Relaxed crystal structures

Ba7MgW8O32 (P1), relaxed in B3LYP:
{"group": "P1", "cell": {"a": 7.998, "b": 13.761, "c": 8.086, "alpha": 74.85, "beta": 89.62, "gamma": 106.34}, "sites": [["Mg", "1a", 0.6591, 0.0955, 0.6595], ["Ba", "1a", 0.5788, 0.3702, 0.6816], ["Ba", "1a", 0.9375, 0.6216, 0.807], ["Ba", "1a", 0.8226, 0.8764, 0.936], ["Ba", "1a", 0.1984, 0.1262, 0.0694], ["Ba", "1a", 0.0588, 0.3672, 0.1894], ["Ba", "1a", 0.4322, 0.624, 0.3195], ["Ba", "1a", 0.305, 0.8776, 0.4439], ["W", "1a", 0.2343, 0.125, 0.5764], ["W", "1a", 0.0512, 0.3438, 0.6794], ["W", "1a", 0.4378, 0.6219, 0.8125], ["W", "1a", 0.3184, 0.8741, 0.9396], ["W", "1a", 0.6905, 0.1217, 0.0632], ["W", "1a", 0.5681, 0.3831, 0.1731], ["W", "1a", 0.9311, 0.6264, 0.3086], ["W", "1a", 0.8019, 0.9056, 0.444], ["O", "1a", 0.1473, 0.2296, 0.488], ["O", "1a", 0.2181, 0.293, 0.7853], ["O", "1a", -0.0071, 0.4178, 0.8088], ["O", "1a", 0.2082, 0.0494, 0.4252], ["O", "1a", 0.4652, 0.1734, 0.606], ["O", "1a", 0.8481, 0.2479, 0.6604], ["O", "1a", 0.1361, 0.4369, 0.4765], ["O", "1a", 0.1153, 0.0487, 0.7784], ["O", "1a", 0.3003, 0.7001, 0.7183], ["O", "1a", 0.4534, 0.795, 0.0349], ["O", "1a", 0.2924, 0.9491, 0.0814], ["O", "1a", 0.4549, 0.5455, 0.6693], ["O", "1a", 0.6521, 0.6993, 0.836], ["O", "1a", 0.1047, 0.7959, 0.9176], ["O", "1a", 0.4198, 0.9554, 0.7307], ["O", "1a", 0.3329, 0.5429, 0.0193], ["O", "1a", 0.5625, 0.206, 0.9735], ["O", "1a", 0.707, 0.3069, 0.2601], ["O", "1a", 0.5503, 0.4593, 0.3184], ["O", "1a", 0.6947, 0.0443, 0.9133], ["O", "1a", 0.9091, 0.1947, 0.0823], ["O", "1a", 0.3543, 0.3012, 0.1618], ["O", "1a", 0.6549, 0.4609, 0.9587], ["O", "1a", 0.5872, 0.0409, 0.2656], ["O", "1a", 0.7966, 0.7069, 0.2173], ["O", "1a", 0.937, 0.8316, 0.5548], ["O", "1a", 0.7728, 0.9931, 0.5698], ["O", "1a", 0.9529, 0.5482, 0.1695], ["O", "1a", 0.1446, 0.7048, 0.3331], ["O", "1a", 0.5972, 0.814, 0.4349], ["O", "1a", 0.8985, 0.9653, 0.2275], ["O", "1a", 0.8363, 0.552, 0.5201]]}

Ba7TiW8O32 (P1), relaxed in B3LYP:
{"group": "P1", "cell": {"a": 8.059, "b": 14.057, "c": 8.077, "alpha": 71.36, "beta": 90.89, "gamma": 107.39}, "sites": [["Ti", "1a", 0.6484, 0.1503, 0.6162], ["Ba", "1a", 0.5614, 0.3777, 0.7005], ["Ba", "1a", 0.9393, 0.6265, 0.8133], ["Ba", "1a", 0.8128, 0.8825, 0.9168], ["Ba", "1a", 0.1849, 0.1241, 0.0678], ["Ba", "1a", 0.0508, 0.3682, 0.1947], ["Ba", "1a", 0.4369, 0.6264, 0.304], ["Ba", "1a", 0.318, 0.8788, 0.4357], ["W", "1a", 0.1969, 0.1272, 0.5658], ["W", "1a", 0.0492, 0.3665, 0.6889], ["W", "1a", 0.4356, 0.6237, 0.8104], ["W", "1a", 0.3257, 0.8942, 0.9156], ["W", "1a", 0.6902, 0.1266, 0.0519], ["W", "1a", 0.5619, 0.3604, 0.2161], ["W", "1a", 0.9408, 0.6275, 0.31], ["W", "1a", 0.8101, 0.8733, 0.4252], ["O", "1a", 0.066, 0.2097, 0.4822], ["O", "1a", 0.1963, 0.2956, 0.7845], ["O", "1a", 0.0309, 0.4435, 0.8207], ["O", "1a", 0.2024, 0.0519, 0.4258], ["O", "1a", 0.4162, 0.2021, 0.5928], ["O", "1a", 0.8313, 0.2852, 0.6712], ["O", "1a", 0.145, 0.4499, 0.4749], ["O", "1a", 0.103, 0.0447, 0.7812], ["O", "1a", 0.2988, 0.702, 0.7136], ["O", "1a", 0.4559, 0.8108, 0.0071], ["O", "1a", 0.3008, 0.9569, 0.0694], ["O", "1a", 0.452, 0.5458, 0.6782], ["O", "1a", 0.6513, 0.6999, 0.8304], ["O", "1a", 0.117, 0.8155, 0.8836], ["O", "1a", 0.4339, 0.9868, 0.7056], ["O", "1a", 0.3385, 0.5437, 0.0266], ["O", "1a", 0.5489, 0.206, 0.9871], ["O", "1a", 0.6853, 0.2747, 0.3316], ["O", "1a", 0.5487, 0.445, 0.3362], ["O", "1a", 0.7043, 0.0683, 0.8839], ["O", "1a", 0.9046, 0.2043, 0.0737], ["O", "1a", 0.3438, 0.2903, 0.1914], ["O", "1a", 0.6686, 0.4372, 1.0025], ["O", "1a", 0.6023, 0.0309, 0.2566], ["O", "1a", 0.8058, 0.7054, 0.2049], ["O", "1a", 0.9485, 0.7947, 0.5179], ["O", "1a", 0.8001, 0.9473, 0.5632], ["O", "1a", 0.9578, 0.5494, 0.1784], ["O", "1a", 0.1576, 0.7059, 0.3217], ["O", "1a", 0.593, 0.792, 0.4173], ["O", "1a", 0.9023, 0.954, 0.2058], ["O", "1a", 0.8436, 0.5497, 0.5277]]}

Ba7ScW8O32 (P1), relaxed in B3LYP:
{"group": "P1", "cell": {"a": 8.071, "b": 14.08, "c": 8.078, "alpha": 71.46, "beta": 90.78, "gamma": 107.34}, "sites": [["Sc", "1a", 0.6446, 0.1515, 0.6161], ["Ba", "1a", 0.5617, 0.378, 0.7033], ["Ba", "1a", 0.9395, 0.6264, 0.8148], ["Ba", "1a", 0.8124, 0.8816, 0.9198], ["Ba", "1a", 0.1834, 0.124, 0.0682], ["Ba", "1a", 0.0504, 0.369, 0.1952], ["Ba", "1a", 0.4375, 0.6265, 0.3058], ["Ba", "1a", 0.319, 0.8784, 0.4371], ["W", "1a", 0.1907, 0.126, 0.5644], ["W", "1a", 0.0531, 0.3686, 0.6892], ["W", "1a", 0.4358, 0.6237, 0.8125], ["W", "1a", 0.3238, 0.8927, 0.919], ["W", "1a", 0.6894, 0.127, 0.0521], ["W", "1a", 0.5603, 0.3615, 0.2171], ["W", "1a", 0.941, 0.6272, 0.312], ["W", "1a", 0.8111, 0.8721, 0.4273], ["O", "1a", 0.0591, 0.2076, 0.4807], ["O", "1a", 0.1982, 0.2965, 0.7846], ["O", "1a", 0.033, 0.4448, 0.8224], ["O", "1a", 0.1979, 0.05, 0.4263], ["O", "1a", 0.4108, 0.2014, 0.5879], ["O", "1a", 0.8369, 0.2878, 0.6693], ["O", "1a", 0.1489, 0.4518, 0.4754], ["O", "1a", 0.1007, 0.0449, 0.7815], ["O", "1a", 0.2996, 0.7021, 0.7157], ["O", "1a", 0.4552, 0.8104, 0.0104], ["O", "1a", 0.2984, 0.9561, 0.0715], ["O", "1a", 0.4523, 0.5458, 0.6803], ["O", "1a", 0.651, 0.6996, 0.8327], ["O", "1a", 0.1153, 0.8143, 0.8874], ["O", "1a", 0.4314, 0.9848, 0.7088], ["O", "1a", 0.3384, 0.5439, 0.0284], ["O", "1a", 0.5475, 0.2063, 0.9903], ["O", "1a", 0.6859, 0.2776, 0.3326], ["O", "1a", 0.5462, 0.4455, 0.3379], ["O", "1a", 0.7047, 0.0682, 0.8849], ["O", "1a", 0.9034, 0.2043, 0.0746], ["O", "1a", 0.343, 0.2907, 0.1927], ["O", "1a", 0.6666, 0.4383, 1.0034], ["O", "1a", 0.6016, 0.0307, 0.2554], ["O", "1a", 0.8061, 0.705, 0.2075], ["O", "1a", 0.9491, 0.7934, 0.5193], ["O", "1a", 0.8011, 0.9454, 0.5663], ["O", "1a", 0.9572, 0.5492, 0.1801], ["O", "1a", 0.1576, 0.7054, 0.3233], ["O", "1a", 0.5939, 0.7915, 0.4193], ["O", "1a", 0.9028, 0.953, 0.2082], ["O", "1a", 0.8438, 0.5492, 0.5295]]}

Ba7ScW8O32 (P1), relaxed in PBEsol:
{"group": "P1", "cell": {"a": 7.827, "b": 13.523, "c": 7.904, "alpha": 73.55, "beta": 90.64, "gamma": 109.25}, "sites": [["Sc", "1a", 0.7097, 0.123, 0.5175], ["Ba", "1a", 0.5631, 0.3697, 0.7027], ["Ba", "1a", 0.9471, 0.6252, 0.8216], ["Ba", "1a", 0.847, 0.8771, 0.9323], ["Ba", "1a", 0.1729, 0.1262, 0.0615], ["Ba", "1a", 0.0357, 0.3689, 0.1693], ["Ba", "1a", 0.4331, 0.6262, 0.3068], ["Ba", "1a", 0.3213, 0.8854, 0.4595], ["W", "1a", 0.1746, 0.135, 0.5476], ["W", "1a", 0.0286, 0.3505, 0.6789], ["W", "1a", 0.4399, 0.6242, 0.81], ["W", "1a", 0.4018, 0.9209, 0.9165], ["W", "1a", 0.6522, 0.1086, 0.0661], ["W", "1a", 0.5514, 0.355, 0.2226], ["W", "1a", 0.9411, 0.6264, 0.3207], ["W", "1a", 0.8182, 0.884, 0.4489], ["O", "1a", 0.0004, 0.1934, 0.4632], ["O", "1a", 0.1879, 0.2838, 0.763], ["O", "1a", 0.007, 0.4323, 0.8136], ["O", "1a", 0.1852, 0.047, 0.4207], ["O", "1a", 0.3938, 0.2363, 0.5186], ["O", "1a", 0.8062, 0.2584, 0.6585], ["O", "1a", 0.1253, 0.4403, 0.4648], ["O", "1a", 0.1253, 0.0583, 0.7747], ["O", "1a", 0.2985, 0.7015, 0.7155], ["O", "1a", 0.4834, 0.8088, 0.008], ["O", "1a", 0.3678, 0.978, 0.0962], ["O", "1a", 0.4476, 0.5396, 0.6753], ["O", "1a", 0.6688, 0.7018, 0.832], ["O", "1a", 0.1767, 0.8457, 0.8777], ["O", "1a", 0.485, 1.0093, 0.6823], ["O", "1a", 0.3365, 0.5425, 0.0266], ["O", "1a", 0.532, 0.2024, 0.9801], ["O", "1a", 0.6852, 0.2683, 0.3207], ["O", "1a", 0.5651, 0.4546, 0.3344], ["O", "1a", 0.692, 0.0206, 0.9426], ["O", "1a", 0.8851, 0.1995, 0.0494], ["O", "1a", 0.3209, 0.2948, 0.1765], ["O", "1a", 0.6691, 0.4334, 1.0104], ["O", "1a", 0.6251, 0.0575, 0.3135], ["O", "1a", 0.806, 0.707, 0.2202], ["O", "1a", 0.9539, 0.8052, 0.5525], ["O", "1a", 0.8072, 0.9741, 0.5781], ["O", "1a", 0.9675, 0.5519, 0.1747], ["O", "1a", 0.1646, 0.7126, 0.3361], ["O", "1a", 0.5933, 0.7949, 0.4461], ["O", "1a", 0.9063, 0.9488, 0.2237], ["O", "1a", 0.844, 0.5479, 0.5414]]}

Ba7MnW8O32 (P1), relaxed in B3LYP:
{"group": "P1", "cell": {"a": 8.017, "b": 13.784, "c": 8.085, "alpha": 74.58, "beta": 89.62, "gamma": 106.3}, "sites": [["Mn", "1a", 0.6605, 0.0988, 0.648], ["Ba", "1a", 0.577, 0.3707, 0.6812], ["Ba", "1a", 0.9377, 0.6225, 0.8066], ["Ba", "1a", 0.821, 0.8764, 0.9361], ["Ba", "1a", 0.1973, 0.1263, 0.0683], ["Ba", "1a", 0.0591, 0.3679, 0.1897], ["Ba", "1a", 0.4335, 0.6239, 0.3183], ["Ba", "1a", 0.3071, 0.8776, 0.4425], ["W", "1a", 0.2266, 0.125, 0.5741], ["W", "1a", 0.0543, 0.3491, 0.6806], ["W", "1a", 0.4381, 0.6226, 0.8125], ["W", "1a", 0.3167, 0.874, 0.9395], ["W", "1a", 0.6906, 0.1227, 0.0627], ["W", "1a", 0.5681, 0.3817, 0.1743], ["W", "1a", 0.9326, 0.6263, 0.3087], ["W", "1a", 0.804, 0.9012, 0.442], ["O", "1a", 0.1333, 0.2266, 0.4846], ["O", "1a", 0.2171, 0.2928, 0.7822], ["O", "1a", 0.0058, 0.4244, 0.8121], ["O", "1a", 0.2041, 0.048, 0.4256], ["O", "1a", 0.4568, 0.1771, 0.6009], ["O", "1a", 0.8475, 0.2573, 0.6623], ["O", "1a", 0.141, 0.4401, 0.476], ["O", "1a", 0.1117, 0.0485, 0.7784], ["O", "1a", 0.3005, 0.7008, 0.7187], ["O", "1a", 0.4524, 0.7954, 0.0341], ["O", "1a", 0.2932, 0.9498, 0.0803], ["O", "1a", 0.4552, 0.5461, 0.6701], ["O", "1a", 0.652, 0.7002, 0.8346], ["O", "1a", 0.1031, 0.7959, 0.9195], ["O", "1a", 0.4159, 0.9547, 0.7289], ["O", "1a", 0.3354, 0.5436, 0.0207], ["O", "1a", 0.5612, 0.2061, 0.9732], ["O", "1a", 0.7069, 0.3054, 0.2615], ["O", "1a", 0.5504, 0.4578, 0.3192], ["O", "1a", 0.6957, 0.0449, 0.9141], ["O", "1a", 0.9088, 0.1961, 0.0801], ["O", "1a", 0.3544, 0.3003, 0.1632], ["O", "1a", 0.6556, 0.46, 0.9599], ["O", "1a", 0.589, 0.042, 0.2666], ["O", "1a", 0.7973, 0.7063, 0.2175], ["O", "1a", 0.939, 0.8261, 0.5499], ["O", "1a", 0.7763, 0.9874, 0.5698], ["O", "1a", 0.9539, 0.5483, 0.1697], ["O", "1a", 0.1457, 0.7047, 0.3322], ["O", "1a", 0.5982, 0.8117, 0.4321], ["O", "1a", 0.8991, 0.9637, 0.2253], ["O", "1a", 0.8382, 0.551, 0.5205]]}

Ba7NiW8O32 (P1), relaxed in B3LYP:
{"group": "P1", "cell": {"a": 8.023, "b": 14.084, "c": 8.146, "alpha": 72.77, "beta": 91.12, "gamma": 107.94}, "sites": [["Ni", "1a", 0.6227, 0.1234, 0.6947], ["Ba", "1a", 0.563, 0.3791, 0.6892], ["Ba", "1a", 0.9398, 0.6254, 0.8096], ["Ba", "1a", 0.8148, 0.8796, 0.9269], ["Ba", "1a", 0.188, 0.1247, 0.0804], ["Ba", "1a", 0.0528, 0.3683, 0.1988], ["Ba", "1a", 0.4307, 0.625, 0.3095], ["Ba", "1a", 0.3209, 0.8767, 0.4474], ["W", "1a", 0.2156, 0.1237, 0.5788], ["W", "1a", 0.0377, 0.35, 0.6925], ["W", "1a", 0.4358, 0.6223, 0.8095], ["W", "1a", 0.3238, 0.8876, 0.9344], ["W", "1a", 0.6861, 0.1267, 0.075], ["W", "1a", 0.5614, 0.384, 0.1813], ["W", "1a", 0.9358, 0.6281, 0.3096], ["W", "1a", 0.8126, 0.872, 0.4346], ["O", "1a", 0.1106, 0.2165, 0.4842], ["O", "1a", 0.1974, 0.2908, 0.7898], ["O", "1a", 0.0014, 0.4259, 0.8196], ["O", "1a", 0.2095, 0.0476, 0.4375], ["O", "1a", 0.4436, 0.1906, 0.6136], ["O", "1a", 0.824, 0.2593, 0.6764], ["O", "1a", 0.128, 0.4365, 0.4845], ["O", "1a", 0.1059, 0.0466, 0.7857], ["O", "1a", 0.3007, 0.7012, 0.7174], ["O", "1a", 0.4543, 0.8059, 0.0233], ["O", "1a", 0.2959, 0.9521, 0.0843], ["O", "1a", 0.4445, 0.5465, 0.6704], ["O", "1a", 0.6529, 0.7007, 0.8292], ["O", "1a", 0.1135, 0.8106, 0.897], ["O", "1a", 0.4329, 0.9788, 0.7282], ["O", "1a", 0.3331, 0.5441, 0.0197], ["O", "1a", 0.5547, 0.2083, 0.9884], ["O", "1a", 0.7013, 0.3099, 0.2686], ["O", "1a", 0.5415, 0.4565, 0.3242], ["O", "1a", 0.6882, 0.0542, 0.9223], ["O", "1a", 0.9075, 0.1997, 0.0912], ["O", "1a", 0.3463, 0.3001, 0.17], ["O", "1a", 0.6474, 0.4637, 0.9652], ["O", "1a", 0.5909, 0.0419, 0.2782], ["O", "1a", 0.8029, 0.7068, 0.2089], ["O", "1a", 0.9523, 0.7946, 0.5221], ["O", "1a", 0.8011, 0.944, 0.5759], ["O", "1a", 0.9519, 0.5504, 0.1761], ["O", "1a", 0.1554, 0.7051, 0.3251], ["O", "1a", 0.5931, 0.7926, 0.4213], ["O", "1a", 0.901, 0.9544, 0.2206], ["O", "1a", 0.8396, 0.5516, 0.5225]]}

Ba7MgW8O32 (P1), no spin, relaxed in B3LYP:
{"group": "P1", "cell": {"a": 7.998, "b": 13.761, "c": 8.086, "alpha": 74.85, "beta": 89.62, "gamma": 106.34}, "sites": [["Mg", "1a", 0.6575, 0.0966, 0.663], ["Ba", "1a", 0.5772, 0.3713, 0.6851], ["Ba", "1a", 0.9359, 0.6227, 0.8105], ["Ba", "1a", 0.821, 0.8775, 0.9395], ["Ba", "1a", 0.1968, 0.1273, 0.0729], ["Ba", "1a", 0.0572, 0.3683, 0.1929], ["Ba", "1a", 0.4306, 0.6251, 0.323], ["Ba", "1a", 0.3034, 0.8787, 0.4474], ["W", "1a", 0.2327, 0.1261, 0.5799], ["W", "1a", 0.0496, 0.3449, 0.6829], ["W", "1a", 0.4362, 0.623, 0.816], ["W", "1a", 0.3168, 0.8752, 0.9431], ["W", "1a", 0.6889, 0.1228, 0.0667], ["W", "1a", 0.5665, 0.3842, 0.1766], ["W", "1a", 0.9295, 0.6275, 0.3121], ["W", "1a", 0.8003, 0.9067, 0.4475], ["O", "1a", 0.1457, 0.2307, 0.4915], ["O", "1a", 0.2165, 0.2941, 0.7888], ["O", "1a", -0.0087, 0.4189, 0.8123], ["O", "1a", 0.2066, 0.0505, 0.4287], ["O", "1a", 0.4636, 0.1745, 0.6095], ["O", "1a", 0.8465, 0.249, 0.6639], ["O", "1a", 0.1345, 0.438, 0.48], ["O", "1a", 0.1137, 0.0498, 0.7819], ["O", "1a", 0.2987, 0.7012, 0.7218], ["O", "1a", 0.4518, 0.7961, 0.0384], ["O", "1a", 0.2908, 0.9502, 0.0849], ["O", "1a", 0.4533, 0.5466, 0.6728], ["O", "1a", 0.6506, 0.7004, 0.8395], ["O", "1a", 0.1031, 0.7969, 0.9211], ["O", "1a", 0.4182, 0.9565, 0.7342], ["O", "1a", 0.3313, 0.544, 0.0228], ["O", "1a", 0.5609, 0.2071, 0.977], ["O", "1a", 0.7054, 0.308, 0.2636], ["O", "1a", 0.5487, 0.4604, 0.3219], ["O", "1a", 0.6931, 0.0454, 0.9168], ["O", "1a", 0.9075, 0.1958, 0.0858], ["O", "1a", 0.3527, 0.3023, 0.1653], ["O", "1a", 0.6533, 0.462, 0.9622], ["O", "1a", 0.5856, 0.042, 0.2691], ["O", "1a", 0.795, 0.708, 0.2208], ["O", "1a", 0.9354, 0.8327, 0.5583], ["O", "1a", 0.7712, 0.9942, 0.5733], ["O", "1a", 0.9513, 0.5493, 0.173], ["O", "1a", 0.143, 0.7059, 0.3366], ["O", "1a", 0.5956, 0.8151, 0.4384], ["O", "1a", 0.8969, 0.9664, 0.231], ["O", "1a", 0.8347, 0.5531, 0.5236]]}

Ba7BiW8O32 (P1), relaxed in B3LYP:
{"group": "P1", "cell": {"a": 8.168, "b": 14.096, "c": 8.056, "alpha": 72.61, "beta": 89.9, "gamma": 107.43}, "sites": [["Bi", "1a", 0.6738, 0.1332, 0.6118], ["Ba", "1a", 0.5598, 0.3761, 0.6919], ["Ba", "1a", 0.9375, 0.6244, 0.8143], ["Ba", "1a", 0.8169, 0.8776, 0.9281], ["Ba", "1a", 0.1851, 0.1241, 0.0675], ["Ba", "1a", 0.0538, 0.3718, 0.1933], ["Ba", "1a", 0.4381, 0.6249, 0.3092], ["Ba", "1a", 0.3169, 0.8771, 0.4394], ["W", "1a", 0.1772, 0.1284, 0.5589], ["W", "1a", 0.0581, 0.3709, 0.6924], ["W", "1a", 0.4371, 0.6245, 0.8118], ["W", "1a", 0.3223, 0.882, 0.9303], ["W", "1a", 0.6881, 0.1269, 0.0624], ["W", "1a", 0.5583, 0.3691, 0.201], ["W", "1a", 0.9407, 0.6265, 0.3123], ["W", "1a", 0.8138, 0.8692, 0.4323], ["O", "1a", 0.0386, 0.2026, 0.4677], ["O", "1a", 0.1987, 0.2999, 0.7893], ["O", "1a", 0.0356, 0.4483, 0.8244], ["O", "1a", 0.2042, 0.0517, 0.4243], ["O", "1a", 0.3807, 0.2166, 0.5698], ["O", "1a", 0.8454, 0.2868, 0.6769], ["O", "1a", 0.1519, 0.4503, 0.4774], ["O", "1a", 0.0931, 0.0499, 0.7795], ["O", "1a", 0.3037, 0.7026, 0.7178], ["O", "1a", 0.4528, 0.8025, 0.0246], ["O", "1a", 0.3033, 0.9552, 0.0712], ["O", "1a", 0.4508, 0.546, 0.6775], ["O", "1a", 0.6511, 0.7, 0.8307], ["O", "1a", 0.1118, 0.8062, 0.9039], ["O", "1a", 0.4274, 0.9658, 0.7167], ["O", "1a", 0.3398, 0.546, 0.027], ["O", "1a", 0.5519, 0.2048, 0.9834], ["O", "1a", 0.6883, 0.2897, 0.3045], ["O", "1a", 0.5459, 0.4516, 0.3281], ["O", "1a", 0.704, 0.0588, 0.9043], ["O", "1a", 0.9004, 0.2046, 0.0776], ["O", "1a", 0.3442, 0.2964, 0.177], ["O", "1a", 0.6599, 0.4461, 0.9862], ["O", "1a", 0.5977, 0.0397, 0.271], ["O", "1a", 0.8075, 0.7036, 0.2127], ["O", "1a", 0.9499, 0.7912, 0.5198], ["O", "1a", 0.8051, 0.9418, 0.5751], ["O", "1a", 0.9566, 0.5487, 0.1779], ["O", "1a", 0.1553, 0.7038, 0.3248], ["O", "1a", 0.5977, 0.7922, 0.4209], ["O", "1a", 0.9042, 0.9521, 0.215], ["O", "1a", 0.8448, 0.5473, 0.5287]]}

Ba7PbW8O32 (I-4), relaxed in B3LYP:
{"group": "I-4", "cell": {"a": 8.055, "c": 25.622}, "sites": [["Ba", "2a", 0, 0, 0], ["Ba", "2b", 0, 0, 0.5], ["Ba", "2c", 0, 0.5, 0.25], ["Ba", "8g", 0.2484, 0.2508, 0.6259], ["Pb", "2d", 0, 0.5, 0.75], ["W", "4e", 0, 0, 0.2507], ["W", "4f", 0, 0.5, 0.0003], ["W", "8g", 0.2474, 0.2513, 0.873], ["O", "8g", 0.0494, 0.8232, 0.2897], ["O", "8g", 0.0506, 0.8212, 0.7877], ["O", "8g", 0.0558, 0.3245, 0.0391], ["O", "8g", 0.0558, 0.3241, 0.5384], ["O", "8g", 0.0732, 0.6906, 0.6662], ["O", "8g", 0.0729, 0.6988, 0.1648], ["O", "8g", 0.0737, 0.1971, 0.9128], ["O", "8g", 0.0772, 0.1925, 0.4117]]}

TlBa7W8O32 (I-4), relaxed in B3LYP:
{"group": "I-4", "cell": {"a": 8.058, "c": 25.529}, "sites": [["Tl", "2a", 0, 0, 0], ["Ba", "2b", 0, 0, 0.5], ["Ba", "2c", 0, 0.5, 0.25], ["Ba", "2d", 0, 0.5, 0.75], ["Ba", "8g", 0.2472, 0.2491, 0.1236], ["W", "4e", 0, 0, 0.2504], ["W", "4f", 0, 0.5, 0.0006], ["W", "8g", 0.2465, 0.2485, 0.8777], ["O", "8g", 0.0475, 0.6772, 0.4602], ["O", "8g", 0.049, 0.6783, 0.9617], ["O", "8g", 0.0559, 0.1759, 0.2116], ["O", "8g", 0.056, 0.1755, 0.7107], ["O", "8g", 0.0721, 0.8005, 0.5848], ["O", "8g", 0.0723, 0.809, 0.0829], ["O", "8g", 0.0732, 0.302, 0.8376], ["O", "8g", 0.0787, 0.3079, 0.3387]]}

Ba7SrW8O32 (I-4), relaxed in B3LYP:
{"group": "I-4", "cell": {"a": 8.046, "c": 25.585}, "sites": [["Ba", "2a", 0, 0, 0], ["Ba", "2b", 0, 0, 0.5], ["Ba", "2c", 0, 0.5, 0.25], ["Ba", "8g", 0.2482, 0.2504, 0.626], ["Sr", "2d", 0, 0.5, 0.75], ["W", "4e", 0, 0, 0.2507], ["W", "4f", 0, 0.5, 0.0003], ["W", "8g", 0.2464, 0.2521, 0.8723], ["O", "8g", 0.0488, 0.8229, 0.2898], ["O", "8g", 0.0498, 0.8199, 0.7873], ["O", "8g", 0.056, 0.3245, 0.0392], ["O", "8g", 0.056, 0.3237, 0.5384], ["O", "8g", 0.0725, 0.6997, 0.1651], ["O", "8g", 0.0732, 0.1981, 0.9125], ["O", "8g", 0.0732, 0.6887, 0.6672], ["O", "8g", 0.0782, 0.191, 0.4111]]}
